Relaxed structures: I4/mcm Nb5Si3(110) on R-3m Bi(01-12)

3 cells of Nb5Si3(110) on 5 of Bi(01-12), with [1-1-3] along [4-3-11]; the film is strained by +2.4% and −1.6% in the plane and −0.1% along its normal. The learned potential PET-MAD placed the film on the substrate, for up to three pairs of terminations. DFT then relaxed up to 6 Å on each side of the interface, with the rest of the substrate held and the rest of the film rigid, and the same atoms of each slab alone.

The interface (40 Bi, 60 Nb and 36 Si atoms), relaxed in r2SCAN+rVV10:
136
Lattice="-9.0474 4.7916 0 -4.5237 -9.5832 0 0 0 38.4" pbc="T T F"
Bi -9.057 -6.556 6.945
Bi -4.533 -6.556 6.945
Bi -9.057 -1.764 6.945
Bi -4.533 -1.764 6.945
Bi -9.057 3.027 6.945
Bi -11.318 -4.536 7.008
Bi -6.794 -4.536 7.008
Bi -2.271 -4.536 7.008
Bi -6.794 0.256 7.008
Bi -2.271 0.256 7.008
Bi -9.055 -6.973 10.021
Bi -4.531 -6.974 10.021
Bi -9.055 -2.182 10.021
Bi -4.531 -2.182 10.021
Bi -9.055 2.61 10.021
Bi -11.317 -4.241 10.058
Bi -6.793 -4.241 10.058
Bi -2.27 -4.241 10.058
Bi -6.793 0.551 10.058
Bi -2.27 0.551 10.058
Bi -4.474 -6.426 13.12
Bi -11.164 -4.65 13.247
Bi -2.31 0.157 13.211
Bi -8.975 2.945 13.242
Bi -9.031 -1.841 13.275
Bi -2.151 -4.532 13.448
Bi -4.549 -1.877 13.372
Bi -6.793 0.183 13.425
Bi -8.927 -6.727 13.534
Bi -6.829 -4.56 13.588
Bi -4.42 -8.69 15.223
Bi -10.419 1.073 16.839
Bi -5.624 2.758 16.817
Bi -6.046 -4.838 16.878
Bi -7.274 -0.378 16.916
Bi -8.847 -3.258 16.956
Bi -4.443 -1.807 17.002
Bi -7.103 -8.024 17.115
Bi -3.117 -6.558 17.181
Bi -8.581 3.52 17.602
Nb -8.313 -5.701 18.895
Nb -10.971 -3.983 18.938
Nb -3.483 -3.987 18.922
Nb -9.817 -0.981 18.921
Nb -2.326 -0.925 18.931
Nb -4.941 0.739 18.908
Si -5.892 -4.867 19.72
Si -7.417 0.013 19.703
Si -4.456 -9.335 19.786
Nb -9.551 1.77 19.999
Nb -6.778 2.832 20.009
Nb -6.546 -7.734 20.05
Nb -3.767 -6.722 20.063
Nb -8.011 -2.975 20.053
Nb -5.286 -1.962 20.062
Si -2.877 -2.47 20.945
Si -4.406 2.317 20.937
Si -9.657 -4.87 20.959
Si -10.415 -2.478 20.971
Si -11.168 -0.08 20.961
Si -3.624 -0.077 20.985
Nb -8.776 -0.599 21.948
Nb -1.236 -0.612 21.945
Nb -7.279 -5.387 21.953
Nb -12.024 -4.374 21.971
Nb -4.502 -4.346 21.968
Nb -6.011 0.422 21.953
Si -5.133 -7.288 22.21
Si -6.645 -2.477 22.211
Si -8.155 2.308 22.172
Nb -10.246 -6.415 23.048
Nb -10.578 1.448 23.045
Nb -3.047 1.467 23.049
Nb -9.069 -3.342 23.057
Nb -11.756 -1.608 23.052
Nb -4.212 -1.624 23.057
Nb -4.765 -8.475 24.516
Nb -5.494 -6.065 24.515
Si -8.118 -5.642 24.515
Si -11.19 -4.111 24.515
Si -3.65 -4.111 24.515
Nb -6.273 -3.683 24.516
Nb -7.002 -1.274 24.515
Si -9.626 -0.85 24.515
Si -2.087 -0.85 24.515
Si -5.158 0.681 24.515
Nb -7.781 1.108 24.516
Nb -8.51 3.518 24.515
Nb -10.247 -6.409 25.962
Nb -9.063 -3.34 25.963
Nb -11.755 -1.617 25.962
Nb -4.215 -1.617 25.962
Nb -10.571 1.451 25.963
Nb -3.031 1.451 25.963
Si -5.13 -7.271 26.852
Si -6.638 -2.479 26.852
Si -8.146 2.313 26.852
Nb -7.288 -5.402 27.043
Nb -12.018 -4.346 27.044
Nb -4.479 -4.346 27.044
Nb -8.796 -0.61 27.043
Nb -1.256 -0.61 27.043
Nb -5.987 0.445 27.044
Si -9.654 -4.875 28.085
Si -10.407 -2.479 28.095
Si -2.868 -2.479 28.095
Si -11.162 -0.083 28.085
Si -3.622 -0.083 28.085
Si -4.376 2.313 28.095
Nb -6.481 -7.787 28.993
Nb -3.777 -6.757 28.993
Nb -7.989 -2.995 28.993
Nb -5.285 -1.966 28.993
Nb -9.497 1.796 28.993
Nb -6.793 2.826 28.993
Si -5.883 -4.88 29.199
Si -7.391 -0.089 29.199
Si -8.899 4.703 29.199
Nb -8.294 -5.735 30.233
Nb -11.014 -4.019 30.231
Nb -3.474 -4.019 30.231
Nb -9.802 -0.943 30.233
Nb -2.262 -0.943 30.233
Nb -4.982 0.773 30.231
Nb -4.733 -8.471 31.449
Nb -6.24 -3.679 31.449
Nb -7.748 1.112 31.449
Si -7.311 -8.038 31.491
Nb -5.531 -6.072 31.456
Si -8.819 -3.246 31.491
Si -11.999 -1.714 31.491
Si -4.459 -1.714 31.491
Nb -7.039 -1.28 31.456
Si -10.327 1.545 31.491
Si -5.967 3.078 31.491
Nb -8.547 3.512 31.456

The strained slab of I4/mcm Nb5Si3(110) alone (60 Nb and 36 Si atoms), relaxed in r2SCAN+rVV10:
96
Lattice="-9.0474 4.7916 0 -4.5237 -9.5832 0 0 0 25.6" pbc="T T F"
Nb -8.448 -5.786 6.559
Nb -10.861 -3.941 6.559
Nb -3.323 -3.941 6.559
Nb -9.955 -0.994 6.559
Nb -2.415 -0.994 6.559
Nb -4.831 0.851 6.559
Si -13.424 -4.862 7.08
Si -5.885 -4.864 7.08
Si -7.393 -0.072 7.08
Nb -6.536 -7.824 7.575
Nb -3.726 -6.694 7.574
Nb -8.044 -3.033 7.575
Nb -5.234 -1.902 7.574
Nb -9.552 1.758 7.575
Nb -6.742 2.891 7.574
Si -8.901 -7.259 8.58
Si -9.655 -4.863 8.598
Si -10.409 -2.468 8.58
Si -2.869 -2.467 8.58
Si -11.163 -0.072 8.598
Si -3.623 -0.071 8.598
Nb -7.244 -5.381 9.457
Nb -12.066 -4.345 9.457
Nb -4.527 -4.345 9.457
Nb -8.752 -0.589 9.457
Nb -1.212 -0.589 9.457
Nb -6.034 0.446 9.457
Si -5.131 -7.259 9.725
Si -6.639 -2.467 9.725
Si -8.147 2.324 9.725
Nb -10.247 -6.399 10.633
Nb -9.062 -3.328 10.633
Nb -11.755 -1.607 10.633
Nb -4.216 -1.607 10.633
Nb -10.57 1.463 10.633
Nb -3.03 1.463 10.633
Nb -4.766 -8.463 12.06
Nb -5.495 -6.053 12.06
Si -8.119 -5.63 12.06
Si -11.191 -4.099 12.06
Si -3.652 -4.099 12.06
Nb -6.274 -3.671 12.06
Nb -7.003 -1.262 12.06
Si -9.627 -0.838 12.06
Si -2.088 -0.838 12.06
Si -5.159 0.693 12.06
Nb -7.782 1.121 12.06
Nb -8.511 3.53 12.06
Nb -10.248 -6.396 13.506
Nb -9.064 -3.328 13.508
Nb -11.756 -1.605 13.506
Nb -4.216 -1.605 13.506
Nb -10.572 1.463 13.508
Nb -3.032 1.463 13.508
Si -5.132 -7.258 14.396
Si -6.639 -2.467 14.396
Si -8.147 2.325 14.396
Nb -7.289 -5.389 14.587
Nb -12.019 -4.334 14.588
Nb -4.48 -4.334 14.588
Nb -8.797 -0.598 14.587
Nb -1.258 -0.598 14.587
Nb -5.988 0.457 14.588
Si -8.901 -7.258 15.639
Si -9.655 -4.862 15.63
Si -10.409 -2.466 15.639
Si -2.869 -2.466 15.639
Si -11.163 -0.071 15.63
Si -3.624 -0.071 15.63
Nb -6.482 -7.775 16.538
Nb -3.778 -6.745 16.537
Nb -7.99 -2.983 16.538
Nb -5.286 -1.953 16.537
Nb -9.498 1.809 16.538
Nb -6.794 2.838 16.537
Si -13.424 -4.868 16.744
Si -5.885 -4.868 16.744
Si -7.393 -0.077 16.744
Nb -8.295 -5.722 17.778
Nb -11.015 -4.007 17.776
Nb -3.475 -4.007 17.776
Nb -9.803 -0.931 17.778
Nb -2.264 -0.931 17.778
Nb -4.983 0.785 17.776
Nb -4.734 -8.459 18.994
Si -7.313 -8.025 19.036
Nb -5.532 -6.059 19.001
Nb -6.242 -3.667 18.994
Si -8.821 -3.234 19.036
Si -12 -1.701 19.036
Si -4.461 -1.701 19.036
Nb -7.04 -1.268 19.001
Nb -7.75 1.124 18.994
Si -10.329 1.558 19.036
Si -5.968 3.09 19.036
Nb -8.548 3.524 19.001

The interface (40 Bi, 60 Nb and 36 Si atoms), relaxed in r2SCAN+rVV10:
136
Lattice="-9.0474 4.7916 0 -4.5237 -9.5832 0 0 0 38.4" pbc="T T F"
Bi -9.057 -6.556 6.96
Bi -4.533 -6.556 6.96
Bi -11.318 -4.536 7.023
Bi -6.794 -4.536 7.023
Bi -2.271 -4.536 7.023
Bi -9.057 -1.764 6.96
Bi -4.533 -1.764 6.96
Bi -6.794 0.256 7.023
Bi -2.271 0.256 7.023
Bi -9.057 3.027 6.96
Bi -9.055 -6.973 10.036
Bi -4.531 -6.974 10.036
Bi -9.055 -2.182 10.036
Bi -4.531 -2.182 10.036
Bi -9.055 2.61 10.036
Bi -11.317 -4.241 10.073
Bi -6.793 -4.241 10.073
Bi -2.27 -4.241 10.073
Bi -6.793 0.551 10.073
Bi -2.27 0.551 10.073
Bi -4.545 -1.721 13.223
Bi -4.516 -6.651 13.323
Bi -8.968 -6.584 13.271
Bi -2.255 -4.669 13.267
Bi -11.377 -4.635 13.299
Bi -6.764 -4.555 13.314
Bi -9.076 2.939 13.283
Bi -9.003 -1.877 13.355
Bi -6.858 0.262 13.377
Bi -2.273 0.251 13.352
Bi -4.845 -3.647 16.09
Bi -10.71 -3.142 16.118
Bi -2.033 -2.626 16.096
Bi -5.251 1.666 16.12
Bi -4.688 -6.556 17.147
Bi -2.196 0.293 17.137
Bi -8.159 -4.933 17.158
Bi -6.403 -1.261 17.217
Bi -9.527 -0.223 17.216
Bi -7.774 3.469 17.152
Nb -3.057 -4.315 18.829
Nb -3.822 -1.948 18.83
Nb -9.869 -6.734 18.908
Nb -10.586 -4.32 18.91
Nb -11.354 -1.957 18.893
Nb -4.575 0.485 18.886
Si -4.141 -8.716 19.103
Si -7.265 -7.129 19.1
Si -5.653 -3.901 19.11
Si -8.752 -2.395 19.123
Si -1.227 -2.363 19.107
Si -7.177 0.921 19.121
Nb -5.084 -6.362 20.273
Nb -7.823 -4.673 20.282
Nb -6.587 -1.6 20.277
Nb -9.341 0.13 20.278
Nb -1.798 0.098 20.271
Nb -8.105 3.204 20.282
Si -10.226 -5.527 21.235
Si -2.691 -5.51 21.19
Si -4.191 -0.75 21.189
Nb -8.135 -7.423 21.524
Nb -12.318 -3.631 21.526
Nb -4.781 -3.635 21.534
Nb -9.647 -2.612 21.542
Nb -2.1 -2.627 21.533
Nb -6.282 1.144 21.539
Si -5.703 -7.922 22.4
Si -6.456 -5.529 22.416
Si -7.213 -3.132 22.408
Si -7.964 -0.735 22.414
Si -0.426 -0.733 22.416
Si -8.716 1.663 22.408
Nb -4.076 -6.043 23.443
Nb -5.583 -1.257 23.444
Nb -10.346 -0.211 23.444
Nb -2.806 -0.218 23.443
Nb -8.833 -5.01 23.455
Nb -7.096 3.54 23.455
Si -10.984 -3.131 23.688
Si -3.441 -3.13 23.687
Si -4.946 1.663 23.687
Nb -4.358 -8.786 24.535
Nb -7.049 -7.059 24.535
Nb -5.866 -3.994 24.535
Nb -8.556 -2.268 24.535
Nb -7.374 0.798 24.535
Nb -10.064 2.524 24.535
Nb -9.836 -6.716 25.982
Si -4.921 -6.292 25.982
Si -7.992 -4.762 25.982
Nb -10.615 -4.334 25.983
Nb -3.076 -4.334 25.983
Nb -11.344 -1.924 25.982
Nb -3.804 -1.924 25.982
Si -6.429 -1.501 25.982
Si -9.5 0.03 25.982
Si -1.961 0.03 25.982
Nb -4.583 0.458 25.983
Si -7.936 3.291 25.982
Nb -4.338 -8.775 27.389
Nb -7.066 -7.068 27.388
Nb -5.845 -3.983 27.389
Nb -8.574 -2.276 27.388
Nb -7.353 0.809 27.389
Nb -10.082 2.515 27.388
Si -10.98 -3.131 28.287
Si -3.441 -3.131 28.287
Si -4.949 1.661 28.287
Nb -4.046 -6.043 28.555
Nb -8.863 -5.005 28.553
Nb -5.554 -1.252 28.555
Nb -10.371 -0.213 28.553
Nb -2.831 -0.213 28.553
Nb -7.062 3.54 28.555
Si -5.702 -7.921 29.441
Si -6.455 -5.525 29.428
Si -7.21 -3.13 29.441
Si -7.963 -0.734 29.428
Si -0.424 -0.734 29.428
Si -8.718 1.662 29.441
Nb -8.059 -7.372 30.448
Nb -12.392 -3.677 30.446
Nb -4.852 -3.677 30.446
Nb -9.567 -2.58 30.448
Nb -2.028 -2.58 30.448
Nb -6.36 1.114 30.446
Si -10.225 -5.524 30.916
Si -2.685 -5.524 30.916
Si -4.193 -0.733 30.916
Nb -5.257 -6.452 31.476
Nb -7.656 -4.607 31.478
Nb -6.765 -1.661 31.476
Nb -9.164 0.184 31.478
Nb -1.624 0.184 31.478
Nb -8.273 3.131 31.476

The strained slab of I4/mcm Nb5Si3(110) alone (60 Nb and 36 Si atoms), relaxed in r2SCAN+rVV10:
96
Lattice="-9.0474 4.7916 0 -4.5237 -9.5832 0 0 0 25.6" pbc="T T F"
Si -4.101 -8.664 6.583
Si -7.309 -7.175 6.583
Nb -9.876 -6.704 6.6
Nb -10.581 -4.342 6.602
Nb -3.041 -4.342 6.602
Si -5.609 -3.873 6.583
Si -8.817 -2.383 6.583
Si -1.277 -2.383 6.583
Nb -11.384 -1.913 6.6
Nb -3.845 -1.913 6.6
Nb -4.549 0.449 6.602
Si -7.116 0.919 6.583
Nb -5.077 -6.356 7.789
Nb -7.84 -4.691 7.79
Nb -6.585 -1.565 7.789
Nb -9.348 0.1 7.79
Nb -1.808 0.1 7.79
Nb -8.093 3.227 7.789
Si -10.228 -5.525 8.875
Si -2.688 -5.524 8.875
Si -4.196 -0.733 8.875
Nb -8.138 -7.43 9.077
Nb -12.318 -3.618 9.076
Nb -4.778 -3.618 9.076
Nb -9.646 -2.638 9.077
Nb -2.106 -2.638 9.077
Nb -6.286 1.173 9.076
Si -5.704 -7.919 9.932
Si -6.458 -5.524 9.938
Si -7.212 -3.128 9.932
Si -7.966 -0.732 9.938
Si -0.427 -0.732 9.938
Si -8.72 1.664 9.932
Nb -4.117 -6.05 10.997
Nb -8.8 -4.997 10.997
Nb -5.625 -1.258 10.997
Nb -10.308 -0.205 10.997
Nb -2.768 -0.205 10.997
Nb -7.132 3.533 10.997
Si -10.982 -3.127 11.237
Si -3.443 -3.127 11.237
Si -4.951 1.664 11.237
Nb -4.359 -8.783 12.085
Nb -7.05 -7.056 12.086
Nb -5.867 -3.991 12.085
Nb -8.558 -2.265 12.086
Nb -7.375 0.801 12.085
Nb -10.066 2.527 12.086
Nb -9.837 -6.713 13.533
Si -4.922 -6.29 13.533
Si -7.994 -4.759 13.533
Nb -10.617 -4.331 13.533
Nb -3.077 -4.331 13.533
Nb -11.345 -1.922 13.533
Nb -3.806 -1.921 13.533
Si -6.43 -1.498 13.533
Si -9.502 0.033 13.533
Si -1.962 0.033 13.533
Nb -4.585 0.461 13.533
Si -7.938 3.294 13.533
Nb -4.339 -8.772 14.939
Nb -7.068 -7.065 14.939
Nb -5.847 -3.98 14.939
Nb -8.576 -2.273 14.939
Nb -7.355 0.811 14.939
Nb -10.084 2.518 14.939
Si -10.982 -3.128 15.838
Si -3.442 -3.128 15.838
Si -4.95 1.664 15.838
Nb -4.048 -6.04 16.106
Nb -8.864 -5.002 16.103
Nb -5.555 -1.249 16.106
Nb -10.372 -0.21 16.103
Nb -2.833 -0.21 16.103
Nb -7.063 3.543 16.106
Si -5.704 -7.919 16.991
Si -6.457 -5.522 16.978
Si -7.212 -3.127 16.991
Si -7.965 -0.731 16.978
Si -0.425 -0.731 16.978
Si -8.72 1.665 16.991
Nb -8.061 -7.369 17.998
Nb -12.393 -3.674 17.996
Nb -4.854 -3.674 17.996
Nb -9.569 -2.578 17.998
Nb -2.029 -2.578 17.998
Nb -6.362 1.117 17.996
Si -10.226 -5.521 18.467
Si -2.687 -5.521 18.467
Si -4.195 -0.73 18.467
Nb -5.259 -6.449 19.027
Nb -7.657 -4.604 19.029
Nb -6.766 -1.658 19.027
Nb -9.165 0.187 19.029
Nb -1.626 0.187 19.029
Nb -8.274 3.134 19.027

The interface (40 Bi, 60 Nb and 36 Si atoms), relaxed in r2SCAN+rVV10:
136
Lattice="-9.0474 4.7916 0 -4.5237 -9.5832 0 0 0 38.4" pbc="T T F"
Bi -9.057 -6.556 6.669
Bi -4.533 -6.556 6.669
Bi -11.318 -4.536 6.732
Bi -6.794 -4.536 6.732
Bi -2.271 -4.536 6.732
Bi -9.057 -1.764 6.669
Bi -4.533 -1.764 6.669
Bi -6.794 0.256 6.732
Bi -2.271 0.256 6.732
Bi -9.057 3.027 6.669
Bi -9.055 -6.973 9.746
Bi -4.531 -6.974 9.746
Bi -9.055 -2.182 9.746
Bi -4.531 -2.182 9.746
Bi -9.055 2.61 9.746
Bi -11.317 -4.241 9.783
Bi -6.793 -4.241 9.783
Bi -2.27 -4.241 9.783
Bi -6.793 0.551 9.783
Bi -2.27 0.551 9.783
Bi -4.498 -1.806 12.934
Bi -4.526 -6.636 12.993
Bi -11.387 -4.597 13.037
Bi -2.275 -4.647 13.043
Bi -9.045 -1.892 13.015
Bi -9.077 -6.654 13.071
Bi -6.841 -4.579 13.121
Bi -6.848 0.18 13.063
Bi -2.289 0.236 13.067
Bi -9.079 2.975 13.051
Bi -4.328 -2.473 16.09
Bi -9.097 -6.974 16.224
Bi -6.671 -4.407 16.205
Bi -6.944 0.656 16.272
Bi -11.193 0.145 16.446
Bi -4.66 -7.05 16.547
Bi -10.79 -4.262 16.454
Bi -9.467 2.596 16.979
Bi -8.555 -2.152 17.194
Bi -2.391 0.528 17.192
Si -5.421 -0.649 18.749
Si -11.452 -5.489 18.786
Si -3.813 -5.414 18.757
Si -4.606 -2.976 18.794
Si -6.105 1.724 18.799
Si -12.13 -3.038 18.85
Nb -5.505 -7.342 19.701
Nb -9.761 -3.577 19.742
Nb -2.154 -3.536 19.67
Nb -7.022 -2.547 19.771
Nb -3.73 1.218 19.766
Nb -8.494 2.237 19.789
Si -7.624 -5.449 19.863
Si -1.581 -0.682 19.903
Si -9.126 -0.585 19.903
Nb -10.031 -6.29 20.825
Nb -12.767 -4.578 20.832
Nb -5.207 -4.6 20.779
Nb -11.536 -1.477 20.827
Nb -3.987 -1.493 20.839
Nb -6.712 0.193 20.865
Si -4.635 -7.064 22.227
Nb -7.258 -6.642 22.243
Nb -7.987 -4.238 22.244
Si -10.618 -3.812 22.243
Si -3.067 -3.805 22.21
Si -6.138 -2.278 22.248
Nb -8.768 -1.856 22.24
Nb -1.952 0.559 22.248
Nb -1.22 -1.852 22.265
Nb -9.497 0.559 22.273
Si -4.576 0.977 22.262
Si -7.639 2.521 22.265
Nb -10.04 -6.292 23.697
Nb -12.741 -4.583 23.7
Nb -5.192 -4.585 23.682
Nb -11.553 -1.494 23.692
Nb -4.008 -1.507 23.694
Nb -6.714 0.205 23.701
Si -7.62 -5.44 24.581
Si -9.128 -0.648 24.581
Si -1.589 -0.648 24.581
Nb -5.482 -7.32 24.783
Nb -9.758 -3.56 24.784
Nb -2.219 -3.56 24.784
Nb -6.989 -2.528 24.783
Nb -3.727 1.231 24.784
Nb -8.497 2.264 24.783
Si -11.391 -5.437 25.792
Si -3.851 -5.437 25.792
Si -12.145 -3.042 25.783
Si -4.605 -3.042 25.783
Si -5.359 -0.645 25.792
Si -6.113 1.75 25.783
Nb -9.005 -5.959 26.791
Nb -6.236 -4.925 26.793
Nb -10.512 -1.167 26.791
Nb -2.973 -1.167 26.791
Nb -7.744 -0.134 26.793
Nb -0.204 -0.134 26.793
Si -6.866 -7.839 26.992
Si -8.374 -3.048 26.992
Si -9.882 1.744 26.992
Nb -4.439 -6.982 27.891
Nb -10.805 -3.899 27.892
Nb -3.265 -3.899 27.892
Nb -5.947 -2.191 27.891
Nb -4.773 0.893 27.892
Nb -7.455 2.601 27.891
Nb -7.229 -6.636 29.323
Si -9.851 -6.196 29.317
Si -12.931 -4.689 29.318
Si -5.392 -4.69 29.318
Nb -8.013 -4.249 29.325
Nb -8.736 -1.844 29.323
Nb -1.197 -1.844 29.323
Si -11.359 -1.405 29.317
Si -3.819 -1.405 29.317
Si -6.899 0.102 29.318
Nb -9.521 0.543 29.325
Nb -1.981 0.543 29.325
Nb -4.467 -7.019 30.696
Nb -10.771 -3.864 30.693
Nb -3.232 -3.864 30.693
Nb -5.975 -2.228 30.696
Nb -4.74 0.928 30.693
Nb -7.483 2.564 30.696
Si -6.863 -7.836 31.742
Nb -8.937 -5.879 31.709
Nb -6.301 -5.003 31.708
Si -8.371 -3.045 31.742
Nb -10.445 -1.088 31.709
Nb -2.905 -1.088 31.709
Nb -7.809 -0.212 31.708
Nb -0.27 -0.212 31.708
Si -9.879 1.747 31.742

The strained slab of I4/mcm Nb5Si3(110) alone (60 Nb and 36 Si atoms), relaxed in r2SCAN+rVV10:
96
Lattice="-9.0474 4.7916 0 -4.5237 -9.5832 0 0 0 26.88" pbc="T T F"
Si -11.396 -5.453 6.925
Si -3.857 -5.453 6.925
Si -12.15 -3.058 6.913
Si -4.611 -3.058 6.913
Si -5.365 -0.661 6.926
Si -6.119 1.734 6.913
Nb -5.478 -7.337 7.977
Si -7.627 -5.453 8.015
Nb -9.776 -3.57 7.977
Nb -2.236 -3.57 7.977
Nb -6.986 -2.545 7.977
Si -9.135 -0.662 8.015
Si -1.595 -0.662 8.015
Nb -3.744 1.222 7.977
Nb -8.493 2.247 7.977
Nb -10.022 -6.316 8.994
Nb -12.772 -4.591 8.993
Nb -5.232 -4.591 8.993
Nb -11.53 -1.524 8.994
Nb -3.99 -1.525 8.994
Nb -6.74 0.201 8.993
Si -4.624 -7.066 10.436
Nb -7.269 -6.665 10.432
Nb -7.985 -4.242 10.432
Si -10.63 -3.841 10.436
Si -3.091 -3.841 10.436
Si -6.132 -2.274 10.436
Nb -8.777 -1.873 10.432
Nb -1.237 -1.873 10.432
Nb -9.493 0.549 10.432
Nb -1.954 0.549 10.432
Si -4.599 0.951 10.436
Si -7.639 2.518 10.436
Nb -10.048 -6.308 11.893
Nb -12.746 -4.598 11.894
Nb -5.206 -4.598 11.894
Nb -11.556 -1.516 11.893
Nb -4.016 -1.516 11.893
Nb -6.714 0.193 11.894
Si -7.627 -5.454 12.769
Si -9.135 -0.662 12.769
Si -1.595 -0.662 12.769
Nb -5.488 -7.334 12.971
Nb -9.765 -3.574 12.972
Nb -2.225 -3.574 12.972
Nb -6.996 -2.542 12.971
Nb -3.733 1.218 12.972
Nb -8.504 2.25 12.971
Si -11.397 -5.451 13.98
Si -3.858 -5.451 13.98
Si -12.152 -3.056 13.971
Si -4.612 -3.056 13.971
Si -5.366 -0.659 13.98
Si -6.12 1.736 13.971
Nb -9.011 -5.973 14.979
Nb -6.242 -4.939 14.981
Nb -10.519 -1.181 14.979
Nb -2.979 -1.181 14.979
Nb -7.75 -0.147 14.981
Nb -0.211 -0.147 14.981
Si -6.872 -7.853 15.18
Si -8.38 -3.061 15.18
Si -9.888 1.73 15.18
Nb -4.446 -6.996 16.079
Nb -10.811 -3.913 16.08
Nb -3.272 -3.913 16.08
Nb -5.954 -2.204 16.079
Nb -4.78 0.879 16.08
Nb -7.462 2.587 16.079
Nb -7.235 -6.65 17.511
Si -9.858 -6.21 17.506
Si -12.938 -4.703 17.506
Si -5.398 -4.703 17.506
Nb -8.02 -4.263 17.513
Nb -8.743 -1.858 17.511
Nb -1.204 -1.858 17.511
Si -11.365 -1.418 17.506
Si -3.826 -1.418 17.506
Si -6.906 0.088 17.506
Nb -9.527 0.529 17.513
Nb -1.988 0.529 17.513
Nb -4.473 -7.033 18.884
Nb -10.778 -3.878 18.881
Nb -3.238 -3.877 18.881
Nb -5.981 -2.242 18.884
Nb -4.746 0.914 18.881
Nb -7.489 2.55 18.884
Si -6.87 -7.85 19.93
Nb -8.943 -5.893 19.897
Nb -6.308 -5.017 19.896
Si -8.377 -3.059 19.93
Nb -10.451 -1.102 19.897
Nb -2.912 -1.102 19.897
Nb -7.816 -0.225 19.896
Nb -0.276 -0.225 19.896
Si -9.885 1.733 19.93
